Relaxed crystal structures

ScVO4 (C2/m), relaxed in r2SCAN+rVV10:
{"group": "C2/m", "cell": {"a": 10.156, "b": 9.263, "c": 6.959, "beta": 105.75}, "sites": [["Sc", "4g", 0.5, 0.1897, 0], ["Sc", "4i", 0.7901, 0.5, 0.6298], ["V", "4h", 0.5, 0.2503, 0.5], ["V", "4i", 0.7297, 0.5, 0.0955], ["O", "8j", 0.5458, 0.1547, 0.3083], ["O", "4i", 0.8586, 0.5, 0.9603], ["O", "8j", 0.6395, 0.3483, 0.0295], ["O", "4i", 0.7988, 0.5, 0.3448], ["O", "8j", 0.6366, 0.3508, 0.6064]]}

ScVO4 (C2/m), relaxed in r2SCAN+rVV10:
{"group": "C2/m", "cell": {"a": 12.419, "b": 3.728, "c": 6.737, "beta": 106.41}, "sites": [["Sc", "4i", 0.201, 0, 0.2978], ["V", "4i", 0.0982, 0, 0.724], ["O", "4i", 0.1372, 0, 0.9801], ["O", "4i", 0.2425, 0, 0.6396], ["O", "4i", 0.0442, 0, 0.3471], ["O", "4i", 0.3781, 0, 0.3075]]}

LuVO4 (C2/m), relaxed in r2SCAN+rVV10:
{"group": "C2/m", "cell": {"a": 7.275, "b": 7.582, "c": 4.813, "beta": 95.4}, "sites": [["Lu", "4g", 0, 0.2467, 0], ["V", "4i", 0.2793, 0, 0.5275], ["O", "4i", 0.1053, 0, 0.2597], ["O", "4i", 0.4564, 0, 0.2597], ["O", "8j", 0.2348, 0.1744, 0.7402]]}

ScVO4 (P-1), relaxed in r2SCAN+rVV10:
{"group": "P-1", "cell": {"a": 4.744, "b": 5.053, "c": 5.449, "alpha": 96.6, "beta": 97.16, "gamma": 93.51}, "sites": [["Sc", "2i", 0.0289, 0.2938, 0.2172], ["V", "2i", 0.4454, 0.2222, 0.7006], ["O", "2i", 0.2364, 0.0809, 0.8851], ["O", "2i", 0.2562, 0.489, 0.5961], ["O", "2i", 0.2572, 0.6066, 0.1056], ["O", "2i", 0.295, 0.0418, 0.3849]]}

ScVO4 (C2/c), relaxed in r2SCAN+rVV10:
{"group": "I2/a", "cell": {"a": 4.933, "b": 20.979, "c": 4.738, "beta": 95.56}, "sites": [["Sc", "4e", 0.75, 0.063, 0.5], ["Sc", "4e", 0.25, 0.1877, 0.5], ["V", "4e", 0.25, 0.0502, 0], ["V", "4e", 0.75, 0.1957, 0], ["O", "8f", 0.5055, 0.9809, 0.2365], ["O", "8f", 0.4044, 0.1012, 0.2462], ["O", "8f", 0.9037, 0.1477, 0.2563], ["O", "8f", 0.0093, 0.2298, 0.8105]]}

ScVO4 (Pnma), relaxed in r2SCAN+rVV10:
{"group": "Pnma", "cell": {"a": 9.528, "b": 6.522, "c": 5.008}, "sites": [["Sc", "4a", 0, 0, 0], ["V", "4c", 0.1831, 0.25, 0.4918], ["O", "4c", 0.1157, 0.25, 0.8196], ["O", "4c", 0.3664, 0.25, 0.4305], ["O", "8d", 0.1202, 0.0431, 0.339]]}
